Relaxed structures from a DFT study of Ni on Ge's site at the 30° Shockley partial in Ge (Fd-3m)

They can include metastable forms and reference structures, such as a clean host or a free molecule. Learned potentials proposed many of the starting structures, and made any amorphous part.

The defect in the dipole's cell (Ge575Ni, charge -1, net moment 1 μB), relaxed in r2SCAN:
576
Lattice="21.4749 -19.7064 0.976 20.3655 19.7064 -0.8394 0 0 16.0607" pbc="T T T"
Ge 12.512 9.431 -0.345
Ge 28.775 10.247 -0.273
Ge 17.224 6.151 -0.166
Ge 26.5 6.956 -0.18
Ge 19.524 9.42 -0.154
Ge 26.474 9.407 -0.194
Ge 14.85 10.252 -0.223
Ge 14.868 12.726 -0.208
Ge 17.281 3.691 -0.094
Ge 24.254 3.682 -0.072
Ge 24.193 6.137 -0.132
Ge 19.548 6.962 -0.135
Ge 21.845 10.235 -0.146
Ge 21.849 12.694 -0.119
Ge 17.212 13.53 -0.134
Ge 24.166 13.512 -0.144
Ge 17.262 15.993 -0.058
Ge 24.202 15.97 -0.078
Ge 21.949 2.86 -0.05
Ge 19.609 16.808 -0.031
Ge 19.752 -0.416 0.088
Ge 15.201 0.406 0.073
Ge 22.053 0.404 0.067
Ge 12.936 -0.43 0.155
Ge 12.971 -2.901 0.288
Ge 26.899 -2.867 0.264
Ge 29.329 -6.948 0.415
Ge 31.683 -3.58 0.421
Ge 10.748 -6.305 0.464
Ge 31.657 -6.077 0.508
Ge 10.741 -3.897 0.461
Ge 8.411 -7.027 0.587
Ge 6.14 -2.897 0.702
Ge 33.998 -2.582 0.719
Ge 6.2 -0.41 0.877
Ge 3.943 0.427 0.975
Ge 41.278 -0.427 1.114
Ge 38.988 0.408 1.16
Ge 4.231 2.886 1.203
Ge 6.601 3.688 1.281
Ni 34.274 -0.398 1.408
Ge 6.649 6.157 1.367
Ge 34.571 3.755 1.516
Ge 34.582 6.193 1.55
Ge 8.998 6.947 1.576
Ge 11.347 10.29 1.63
Ge 13.712 6.142 1.742
Ge 29.968 6.998 1.685
Ge 29.947 9.439 1.702
Ge 9.6 -0.653 1.795
Ge 11.436 2.812 1.752
Ge 32.301 2.882 1.764
Ge 13.756 3.675 1.83
Ge 27.675 6.145 1.814
Ge 16.04 6.968 1.824
Ge 16.025 9.435 1.797
Ge 18.356 10.245 1.849
Ge 25.316 10.224 1.822
Ge 25.313 12.675 1.844
Ge 18.462 2.865 1.938
Ge 25.431 2.862 1.935
Ge 20.776 3.681 1.944
Ge 27.728 3.689 1.876
Ge 20.716 6.138 1.882
Ge 23.03 6.954 1.875
Ge 23.003 9.409 1.858
Ge 18.367 12.707 1.875
Ge 20.696 13.521 1.897
Ge 25.569 0.406 2.027
Ge 20.744 15.98 1.97
Ge 23.07 16.805 1.953
Ge 16.29 -0.419 2.134
Ge 23.265 -0.418 2.064
Ge 30.19 -0.382 2.055
Ge 11.749 0.384 2.134
Ge 18.591 0.409 2.092
Ge 18.759 -16.825 2.195
Ge 21.08 -15.989 2.174
Ge 21.072 -3.69 2.208
Ge 16.423 -2.876 2.226
Ge 23.386 -2.873 2.212
Ge 21.136 -13.53 2.251
Ge 16.522 -12.694 2.311
Ge 23.462 -12.71 2.264
Ge 16.525 -10.243 2.336
Ge 23.481 -10.248 2.296
Ge 18.836 -9.422 2.294
Ge 25.811 -9.433 2.341
Ge 18.814 -6.967 2.28
Ge 25.802 -6.968 2.319
Ge 14.174 -6.167 2.349
Ge 21.128 -6.147 2.267
Ge 14.13 -3.712 2.293
Ge 28.099 -3.68 2.312
Ge 28.132 -6.146 2.396
Ge 9.582 -3.011 2.435
Ge 30.421 -2.82 2.367
Ge 30.495 -10.271 2.504
Ge 11.899 -9.466 2.463
Ge 11.883 -7.026 2.483
Ge 32.84 -6.924 2.549
Ge 32.434 0.503 2.49
Ge 7.256 -6.221 2.614
Ge 35.168 -6.068 2.728
Ge 7.277 -3.781 2.655
Ge 35.185 -3.556 2.747
Ge 7.576 0.375 2.8
Ge 37.573 -2.857 2.92
Ge 2.826 -0.428 2.976
Ge 0.541 0.416 3.034
Ge 37.761 -0.391 3.121
Ge 35.466 0.496 3.177
Ge 7.801 2.824 3.27
Ge 35.698 2.928 3.502
Ge 10.177 6.086 3.62
Ge 33.434 7.005 3.578
Ge 10.173 3.588 3.684
Ge 31.125 3.852 3.703
Ge 31.104 6.264 3.699
Ge 12.512 6.949 3.72
Ge 12.513 9.438 3.666
Ge 28.793 10.231 3.739
Ge 17.218 6.145 3.848
Ge 26.512 6.962 3.829
Ge 26.481 9.413 3.818
Ge 14.842 10.279 3.777
Ge 14.85 12.766 3.781
Ge 14.951 2.856 3.882
Ge 28.888 2.88 3.884
Ge 17.274 3.683 3.922
Ge 24.262 3.68 3.938
Ge 24.205 6.136 3.88
Ge 19.542 6.959 3.879
Ge 19.523 9.419 3.858
Ge 21.845 10.236 3.867
Ge 21.857 12.696 3.892
Ge 17.2 13.543 3.876
Ge 24.177 13.513 3.868
Ge 24.223 15.973 3.93
Ge 28.943 0.411 4.013
Ge 21.957 2.861 3.962
Ge 17.246 16.008 3.951
Ge 19.59 16.816 3.987
Ge 19.8 -0.413 4.089
Ge 26.667 -0.416 4.083
Ge 15.077 0.403 4.122
Ge 22.101 0.406 4.068
Ge 22.215 -16.819 4.172
Ge 17.64 -15.969 4.232
Ge 24.555 -15.988 4.195
Ge 17.597 -3.696 4.233
Ge 24.568 -3.694 4.243
Ge 19.9 -2.869 4.204
Ge 12.769 -0.455 4.232
Ge 17.674 -13.517 4.299
Ge 24.619 -13.526 4.275
Ge 19.987 -12.697 4.268
Ge 26.959 -12.714 4.339
Ge 19.996 -10.24 4.299
Ge 22.316 -9.424 4.3
Ge 15.347 -6.975 4.345
Ge 22.297 -6.965 4.285
Ge 17.652 -6.151 4.289
Ge 24.619 -6.152 4.311
Ge 12.972 -2.904 4.31
Ge 26.887 -2.865 4.28
Ge 13.069 -10.27 4.44
Ge 26.988 -10.243 4.363
Ge 15.368 -9.426 4.355
Ge 29.34 -6.941 4.432
Ge 29.327 -9.425 4.483
Ge 10.701 -6.177 4.488
Ge 31.676 -6.072 4.524
Ge 10.685 -3.713 4.492
Ge 31.694 -3.575 4.451
Ge 8.408 -7.027 4.603
Ge 6.183 -2.928 4.707
Ge 34.084 -2.8 4.827
Ge 6.398 -0.46 4.822
Ge 4.096 0.407 4.937
Ge 32.3 0.652 5.031
Ge 41.184 -0.417 5.145
Ge 38.88 0.426 5.202
Ge 4.253 2.876 5.205
Ge 34.462 -0.376 5.267
Ge 6.615 3.679 5.275
Ge 6.658 6.15 5.371
Ge 34.582 3.803 5.518
Ge 34.587 6.23 5.576
Ge 9.003 6.943 5.586
Ge 11.346 10.282 5.647
Ge 32.289 3.006 5.65
Ge 29.963 7.003 5.746
Ge 29.947 9.442 5.742
Ge 11.405 2.794 5.782
Ge 13.739 3.657 5.849
Ge 13.701 6.131 5.76
Ge 27.668 6.152 5.836
Ge 16.031 6.966 5.832
Ge 16.019 9.437 5.797
Ge 25.316 10.221 5.836
Ge 18.467 2.865 5.949
Ge 27.715 3.698 5.882
Ge 20.718 6.138 5.893
Ge 23.032 6.953 5.884
Ge 23.003 9.408 5.87
Ge 18.354 10.242 5.857
Ge 18.369 12.706 5.877
Ge 25.308 12.671 5.864
Ge 20.699 13.521 5.903
Ge 30.259 -0.361 5.977
Ge 25.422 2.865 5.958
Ge 20.779 3.682 5.956
Ge 20.753 15.982 5.972
Ge 23.08 16.808 5.957
Ge 16.328 -0.42 6.099
Ge 23.237 -0.418 6.11
Ge 18.618 0.41 6.074
Ge 25.53 0.409 6.086
Ge 18.745 -16.815 6.224
Ge 21.073 -15.987 6.197
Ge 21.07 -3.689 6.226
Ge 16.427 -2.877 6.232
Ge 23.382 -2.872 6.23
Ge 21.13 -13.527 6.268
Ge 16.532 -12.681 6.324
Ge 23.457 -12.704 6.282
Ge 23.482 -10.241 6.312
Ge 18.839 -9.416 6.312
Ge 18.814 -6.962 6.301
Ge 25.808 -6.96 6.334
Ge 21.126 -6.145 6.286
Ge 14.136 -3.715 6.314
Ge 28.109 -3.661 6.325
Ge 11.577 0.357 6.256
Ge 16.529 -10.233 6.353
Ge 25.813 -9.426 6.358
Ge 11.887 -7.031 6.447
Ge 14.179 -6.17 6.357
Ge 28.14 -6.132 6.409
Ge 30.441 -2.802 6.389
Ge 30.495 -10.276 6.519
Ge 11.899 -9.468 6.452
Ge 32.837 -6.936 6.575
Ge 7.249 -6.227 6.634
Ge 9.55 -3.003 6.584
Ge 7.255 -3.79 6.703
Ge 35.179 -6.135 6.782
Ge 35.212 -3.662 6.86
Ge 2.881 -0.423 6.921
Ge 7.394 0.411 6.922
Ge 37.578 -2.874 6.957
Ge 0.588 0.417 6.989
Ge 37.742 -0.406 7.231
Ge 9.531 -0.649 7.256
Ge 7.764 2.845 7.303
Ge 35.446 0.455 7.379
Ge 35.657 2.918 7.501
Ge 10.167 6.087 7.639
Ge 33.431 7.021 7.606
Ge 10.154 3.592 7.705
Ge 31.159 3.713 7.729
Ge 31.137 6.171 7.722
Ge 12.505 6.944 7.736
Ge 12.513 9.428 7.682
Ge 26.5 6.959 7.848
Ge 26.475 9.408 7.836
Ge 14.852 10.245 7.8
Ge 28.776 10.246 7.756
Ge 14.875 12.715 7.814
Ge 14.967 2.856 7.894
Ge 28.873 2.894 7.894
Ge 17.281 3.692 7.932
Ge 24.193 6.138 7.897
Ge 17.224 6.153 7.858
Ge 19.548 6.962 7.891
Ge 19.524 9.421 7.87
Ge 21.846 10.235 7.88
Ge 21.849 12.695 7.906
Ge 17.217 13.522 7.891
Ge 24.166 13.512 7.883
Ge 24.203 15.97 7.949
Ge 29.066 0.445 7.985
Ge 21.948 2.861 7.979
Ge 24.252 3.684 7.956
Ge 17.274 15.983 7.967
Ge 19.616 16.808 7.999
Ge 19.752 -0.414 8.117
Ge 26.763 -0.41 8.077
Ge 15.202 0.406 8.103
Ge 22.053 0.405 8.096
Ge 22.23 -16.819 8.181
Ge 24.569 -15.992 8.198
Ge 19.891 -2.87 8.221
Ge 12.937 -0.43 8.185
Ge 17.613 -15.979 8.257
Ge 17.661 -13.522 8.32
Ge 24.624 -13.53 8.282
Ge 19.98 -12.704 8.287
Ge 26.965 -12.723 8.349
Ge 19.995 -10.245 8.315
Ge 22.315 -9.425 8.317
Ge 22.3 -6.965 8.299
Ge 17.641 -6.148 8.307
Ge 24.623 -6.148 8.325
Ge 17.588 -3.692 8.25
Ge 24.571 -3.688 8.256
Ge 12.971 -2.902 8.318
Ge 26.893 -2.864 8.294
Ge 26.988 -10.25 8.376
Ge 15.362 -9.428 8.373
Ge 15.335 -6.977 8.364
Ge 29.33 -6.945 8.449
Ge 13.05 -10.241 8.464
Ge 29.325 -9.431 8.497
Ge 10.75 -6.307 8.496
Ge 31.665 -6.085 8.547
Ge 10.742 -3.899 8.492
Ge 31.668 -3.588 8.485
Ge 8.412 -7.028 8.617
Ge 6.14 -2.899 8.73
Ge 34.041 -2.826 8.882
Ge 6.199 -0.412 8.899
Ge 3.941 0.427 8.995
Ge 41.295 -0.426 9.136
Ge 39.014 0.418 9.191
Ge 4.23 2.884 9.232
Ge 6.6 3.686 9.31
Ge 34.272 -0.386 9.397
Ge 6.647 6.154 9.396
Ge 34.569 3.763 9.557
Ge 34.585 6.202 9.589
Ge 8.996 6.941 9.606
Ge 29.96 7.013 9.725
Ge 29.944 9.45 9.739
Ge 11.347 10.273 9.662
Ge 9.597 -0.654 9.823
Ge 11.435 2.81 9.781
Ge 32.264 2.993 9.778
Ge 13.712 6.139 9.771
Ge 27.669 6.154 9.848
Ge 16.028 9.426 9.823
Ge 13.756 3.672 9.86
Ge 27.716 3.7 9.908
Ge 20.715 6.14 9.912
Ge 16.041 6.962 9.851
Ge 23.03 6.955 9.905
Ge 23.002 9.41 9.887
Ge 18.359 10.238 9.875
Ge 25.316 10.225 9.852
Ge 18.373 12.698 9.902
Ge 25.312 12.676 9.874
Ge 20.7 13.517 9.925
Ge 18.461 2.867 9.967
Ge 25.423 2.866 9.967
Ge 20.776 3.683 9.975
Ge 20.75 15.976 9.999
Ge 23.074 16.804 9.982
Ge 23.255 -0.417 10.098
Ge 30.101 -0.391 10.073
Ge 18.592 0.412 10.123
Ge 25.554 0.41 10.063
Ge 18.764 -16.817 10.231
Ge 21.085 -15.987 10.206
Ge 21.069 -3.69 10.238
Ge 23.381 -2.872 10.241
Ge 16.291 -0.418 10.165
Ge 11.747 0.383 10.164
Ge 21.137 -13.529 10.281
Ge 16.526 -12.689 10.347
Ge 23.463 -12.71 10.295
Ge 23.481 -10.248 10.326
Ge 18.836 -9.421 10.326
Ge 18.814 -6.966 10.311
Ge 25.8 -6.968 10.35
Ge 21.126 -6.147 10.298
Ge 14.13 -3.711 10.325
Ge 28.087 -3.679 10.345
Ge 16.423 -2.875 10.257
Ge 16.525 -10.24 10.369
Ge 25.81 -9.433 10.372
Ge 14.174 -6.166 10.382
Ge 28.128 -6.145 10.429
Ge 30.409 -2.822 10.424
Ge 32.257 0.635 10.418
Ge 30.493 -10.278 10.535
Ge 11.899 -9.464 10.505
Ge 11.884 -7.024 10.52
Ge 9.581 -3.011 10.464
Ge 32.842 -6.947 10.59
Ge 7.256 -6.223 10.644
Ge 7.276 -3.782 10.685
Ge 35.192 -6.16 10.789
Ge 7.571 0.373 10.828
Ge 35.233 -3.694 10.869
Ge 37.607 -2.898 10.963
Ge 2.838 -0.429 11
Ge 0.558 0.413 11.06
Ge 37.898 -0.44 11.188
Ge 35.639 0.381 11.332
Ge 7.8 2.821 11.3
Ge 35.699 2.868 11.508
Ge 33.439 6.99 11.626
Ge 10.172 3.583 11.714
Ge 10.176 6.08 11.651
Ge 31.098 6.28 11.742
Ge 12.514 9.424 11.7
Ge 31.11 3.873 11.754
Ge 12.511 6.94 11.75
Ge 14.852 10.242 11.818
Ge 28.791 10.232 11.777
Ge 14.871 12.712 11.837
Ge 14.951 2.857 11.913
Ge 28.877 2.887 11.913
Ge 17.218 6.145 11.88
Ge 24.202 6.138 11.912
Ge 19.542 6.959 11.91
Ge 26.509 6.965 11.864
Ge 19.523 9.419 11.89
Ge 26.479 9.416 11.851
Ge 21.845 10.235 11.898
Ge 21.857 12.694 11.923
Ge 17.213 13.515 11.911
Ge 24.177 13.512 11.899
Ge 21.956 2.863 11.995
Ge 17.274 3.683 11.953
Ge 24.261 3.682 11.973
Ge 17.263 15.973 11.998
Ge 24.224 15.972 11.962
Ge 19.602 16.805 12.021
Ge 19.8 -0.412 12.123
Ge 26.652 -0.415 12.12
Ge 22.1 0.407 12.104
Ge 28.921 0.418 12.054
Ge 22.218 -16.821 12.205
Ge 24.557 -15.99 12.226
Ge 19.899 -2.869 12.236
Ge 15.076 0.403 12.152
Ge 17.633 -15.989 12.268
Ge 17.669 -13.531 12.333
Ge 24.619 -13.528 12.305
Ge 19.984 -12.707 12.3
Ge 19.993 -10.247 12.329
Ge 22.312 -9.429 12.33
Ge 22.293 -6.969 12.315
Ge 17.652 -6.151 12.321
Ge 24.614 -6.155 12.341
Ge 17.596 -3.696 12.264
Ge 24.559 -3.696 12.271
Ge 12.972 -2.903 12.341
Ge 26.872 -2.865 12.31
Ge 12.768 -0.455 12.263
Ge 26.958 -12.717 12.37
Ge 26.986 -10.246 12.393
Ge 15.368 -9.427 12.389
Ge 15.346 -6.976 12.377
Ge 13.073 -10.28 12.479
Ge 29.325 -9.432 12.513
Ge 29.336 -6.948 12.462
Ge 10.699 -6.173 12.521
Ge 10.683 -3.71 12.524
Ge 31.69 -3.596 12.492
Ge 8.407 -7.025 12.637
Ge 31.673 -6.09 12.557
Ge 6.184 -2.928 12.738
Ge 34.083 -2.852 12.875
Ge 6.398 -0.46 12.854
Ge 4.096 0.405 12.97
Ge 32.351 0.61 12.99
Ge 41.237 -0.43 13.188
Ge 4.253 2.874 13.237
Ge 38.957 0.408 13.252
Ge 6.615 3.677 13.306
Ge 34.501 -0.439 13.352
Ge 6.657 6.148 13.401
Ge 34.605 3.72 13.566
Ge 34.6 6.171 13.609
Ge 9.002 6.939 13.616
Ge 32.298 2.966 13.66
Ge 11.344 10.274 13.677
Ge 11.404 2.794 13.813
Ge 13.701 6.128 13.793
Ge 29.965 6.998 13.793
Ge 16.023 9.426 13.842
Ge 29.948 9.439 13.781
Ge 13.738 3.656 13.881
Ge 27.72 3.697 13.921
Ge 20.717 6.139 13.925
Ge 27.668 6.151 13.87
Ge 16.033 6.958 13.871
Ge 23.031 6.954 13.917
Ge 23.001 9.408 13.903
Ge 18.356 10.237 13.894
Ge 25.314 10.222 13.869
Ge 18.373 12.699 13.921
Ge 25.307 12.671 13.897
Ge 20.702 13.517 13.939
Ge 30.284 -0.372 13.978
Ge 18.466 2.866 13.981
Ge 25.425 2.864 13.992
Ge 20.778 3.683 13.988
Ge 20.756 15.976 14.009
Ge 23.083 16.807 13.99
Ge 16.327 -0.42 14.13
Ge 23.24 -0.418 14.147
Ge 18.617 0.411 14.106
Ge 25.536 0.408 14.13
Ge 21.073 -15.99 14.229
Ge 18.748 -16.826 14.259
Ge 21.131 -13.531 14.3
Ge 23.457 -12.706 14.313
Ge 23.48 -10.244 14.342
Ge 18.837 -9.424 14.343
Ge 18.812 -6.968 14.332
Ge 21.125 -6.149 14.317
Ge 14.136 -3.715 14.345
Ge 21.068 -3.691 14.257
Ge 28.097 -3.666 14.347
Ge 16.427 -2.877 14.263
Ge 23.38 -2.874 14.262
Ge 11.575 0.357 14.288
Ge 16.53 -12.697 14.358
Ge 16.526 -10.245 14.384
Ge 25.811 -9.429 14.389
Ge 25.805 -6.963 14.363
Ge 14.179 -6.169 14.388
Ge 28.136 -6.137 14.437
Ge 30.426 -2.813 14.417
Ge 30.494 -10.281 14.549
Ge 11.898 -9.468 14.483
Ge 11.886 -7.03 14.478
Ge 32.835 -6.947 14.61
Ge 9.549 -3 14.615
Ge 7.247 -6.225 14.667
Ge 7.254 -3.788 14.735
Ge 35.182 -6.159 14.81
Ge 35.191 -3.698 14.919
Ge 37.573 -2.895 14.979
Ge 2.891 -0.425 14.964
Ge 0.602 0.412 15.039
Ge 7.392 0.412 14.956
Ge 37.759 -0.426 15.228
Ge 9.53 -0.648 15.289
Ge 7.764 2.846 15.335
Ge 35.428 0.251 15.582
Ge 35.644 2.781 15.561
Ge 33.437 7.003 15.625
Ge 10.154 3.593 15.737
Ge 10.167 6.088 15.671
Ge 31.195 3.656 15.776
Ge 31.153 6.13 15.752
Ge 12.505 6.946 15.768
Ge 14.966 2.856 15.925
Ge 28.891 2.881 15.923
Ge 29.123 0.436 16.024
Ge 26.8 -0.412 16.11
Ge 22.23 -16.821 16.213
Ge 24.569 -15.993 16.23
Ge 17.581 -16.016 16.288
Ge 24.624 -13.531 16.313
Ge 19.972 -12.717 16.317
Ge 19.991 -10.254 16.345
Ge 22.312 -9.43 16.347
Ge 22.299 -6.968 16.33
Ge 17.64 -6.15 16.337
Ge 17.588 -3.694 16.281
Ge 24.574 -3.688 16.286
Ge 19.891 -2.871 16.252
Ge 17.652 -13.55 16.351
Ge 26.964 -12.725 16.379
Ge 26.987 -10.253 16.406
Ge 15.362 -9.433 16.402
Ge 15.334 -6.981 16.393
Ge 24.624 -6.15 16.355
Ge 13.052 -10.255 16.485
Ge 29.323 -9.433 16.526
